Relaxed structures: P63/mmc Co(0001) on P63mc ZnO(0001)A

7 cells of Co(0001) on 4 of ZnO(0001)A, with [41-50] along [11-20]; the film is strained by −0.9% and −0.9% in the plane and +1.0% along its normal. The learned potential PET-MAD placed the film on the substrate, for up to three pairs of terminations. DFT then relaxed up to 6 Å on each side of the interface, with the rest of the substrate held and the rest of the film rigid, and the same atoms of each slab alone.

The strained slab of P63/mmc Co(0001) alone (Co42), relaxed in r2SCAN+rVV10:
42
Lattice="6.4641 0 0 -3.232 5.5981 0 0 0 24" pbc="T T F"
Co 3.701 0.543 7.019
Co -0.454 1.343 7.019
Co 1.854 2.142 7.019
Co 4.163 2.942 7.019
Co 0.007 3.742 7.019
Co 2.316 4.541 7.019
Co -1.84 5.341 7.019
Co 5.083 0.272 8.955
Co 0.927 1.071 8.955
Co 3.236 1.871 8.955
Co -0.92 2.671 8.955
Co 1.389 3.471 8.955
Co 3.697 4.27 8.955
Co -0.458 5.07 8.955
Co 3.704 0.544 11.029
Co -0.452 1.344 11.029
Co 1.857 2.143 11.029
Co 4.166 2.943 11.029
Co 0.01 3.743 11.029
Co 2.319 4.543 11.029
Co -1.837 5.342 11.029
Co 5.086 0.275 13.011
Co 0.93 1.075 13.011
Co 3.239 1.874 13.011
Co -0.916 2.674 13.011
Co 1.392 3.474 13.011
Co 3.701 4.273 13.011
Co -0.455 5.073 13.011
Co 3.701 0.541 15.033
Co -0.455 1.341 15.033
Co 1.854 2.141 15.033
Co 4.163 2.941 15.033
Co 0.007 3.74 15.033
Co 2.316 4.54 15.033
Co -1.84 5.34 15.033
Co 5.086 0.275 17.055
Co 0.93 1.075 17.055
Co 3.239 1.874 17.055
Co -0.916 2.674 17.055
Co 1.392 3.474 17.055
Co 3.701 4.273 17.055
Co -0.455 5.073 17.055

The interface (Co42O36Zn36), relaxed in r2SCAN+rVV10:
114
Lattice="6.4641 0 0 -3.232 5.5981 0 0 0 48" pbc="T T F"
Zn -1.612 2.805 6.841
O 4.848 1.049 7.673
O -0.094 3.686 7.675
O 3.323 3.683 7.677
O 1.618 0.936 7.757
Zn 1.617 4.669 8.078
Zn 0.112 1.801 8.449
Zn 3.119 1.805 8.447
Zn -1.618 4.797 8.452
O 1.617 4.664 10.152
O -0.005 1.868 10.394
O 3.227 1.868 10.395
O -1.617 4.663 10.396
Zn 4.846 0.889 10.942
Zn 0.038 3.752 10.944
Zn 3.193 3.752 10.945
Zn 1.614 0.933 10.987
O 1.616 0.933 12.929
O 4.848 0.933 12.929
O 0 3.732 12.929
O 3.232 3.732 12.929
Zn 0 1.866 13.555
Zn 3.232 1.866 13.555
Zn -1.616 4.665 13.555
Zn 1.616 4.665 13.555
O 0 1.866 15.53
O 3.232 1.866 15.53
O -1.616 4.665 15.53
O 1.616 4.665 15.53
Zn 1.616 0.933 16.155
Zn 4.848 0.933 16.155
Zn 0 3.732 16.155
Zn 3.232 3.732 16.155
O 1.616 0.933 18.131
O 4.848 0.933 18.131
O 0 3.732 18.131
O 3.232 3.732 18.131
Zn 0 1.866 18.756
Zn 3.232 1.866 18.756
Zn -1.616 4.665 18.756
Zn 1.616 4.665 18.756
O 0 1.866 20.732
O 3.232 1.866 20.732
O -1.616 4.665 20.732
O 1.616 4.665 20.732
Zn 1.616 0.933 21.357
Zn 4.848 0.933 21.357
Zn 0 3.732 21.357
Zn 3.232 3.732 21.357
O 1.616 0.933 23.333
O 4.848 0.933 23.333
O 0 3.732 23.333
O 3.232 3.732 23.333
Zn 0 1.866 23.958
Zn 3.232 1.866 23.958
Zn -1.616 4.665 23.958
Zn 1.616 4.665 23.958
O -0.018 1.903 25.93
O 3.275 1.863 25.93
O -1.635 4.629 25.93
O 1.618 4.665 25.92
Zn 1.617 0.932 26.364
Zn 4.877 0.895 26.616
Zn 3.188 3.726 26.612
Zn 0.022 3.774 26.617
O 1.616 0.929 28.326
O 4.932 0.937 28.579
O 3.191 3.657 28.576
O -0.042 3.802 28.582
Zn 3.258 1.772 28.923
Zn 0.07 1.934 28.923
Zn -1.711 4.685 28.921
Co 5.259 1.426 31.041
Co 3.473 3.135 31.04
Co -0.618 3.828 31.034
Co 1.628 4.662 31.013
Co 2.978 0.638 31.185
Co 1.206 2.246 31.184
Co -2.534 5.506 31.185
Co 5.758 0.138 33.029
Co 3.934 1.753 33.026
Co -0.23 2.521 33.025
Co 2.109 3.356 33.028
Co -2.043 4.128 33.026
Co 0.258 4.906 33.027
Co 1.631 0.935 33.105
Co 3.017 0.659 35.108
Co 5.322 1.463 35.102
Co 1.161 2.269 35.108
Co 3.471 3.057 35.102
Co -0.687 3.862 35.102
Co 1.624 4.66 35.108
Co -2.537 5.455 35.107
Co 5.782 0.131 37.081
Co 1.627 0.931 37.081
Co 3.935 1.73 37.081
Co -0.22 2.53 37.081
Co 2.088 3.33 37.081
Co -2.067 4.13 37.081
Co 0.242 4.929 37.081
Co 3.012 0.664 39.103
Co 5.32 1.464 39.103
Co 1.165 2.264 39.103
Co 3.474 3.063 39.103
Co -0.682 3.863 39.103
Co 1.627 4.663 39.103
Co -2.529 5.462 39.103
Co 5.782 0.131 41.125
Co 1.627 0.931 41.125
Co 3.935 1.73 41.125
Co -0.22 2.53 41.125
Co 2.088 3.33 41.125
Co -2.067 4.13 41.125
Co 0.242 4.929 41.125
